Relaxed crystal structures

Ta2Cr3Pd7 (P-3m1), relaxed in r2SCAN:
{"group": "P-3m1", "cell": {"a": 5.522, "c": 6.905}, "sites": [["Pd", "1a", 0, 0, 0], ["Cr", "3e", 0.5, 0, 0], ["Ta", "2d", "1/3", "2/3", 0.3565], ["Pd", "6i", 0.8335, 0.1665, 0.3299]]}
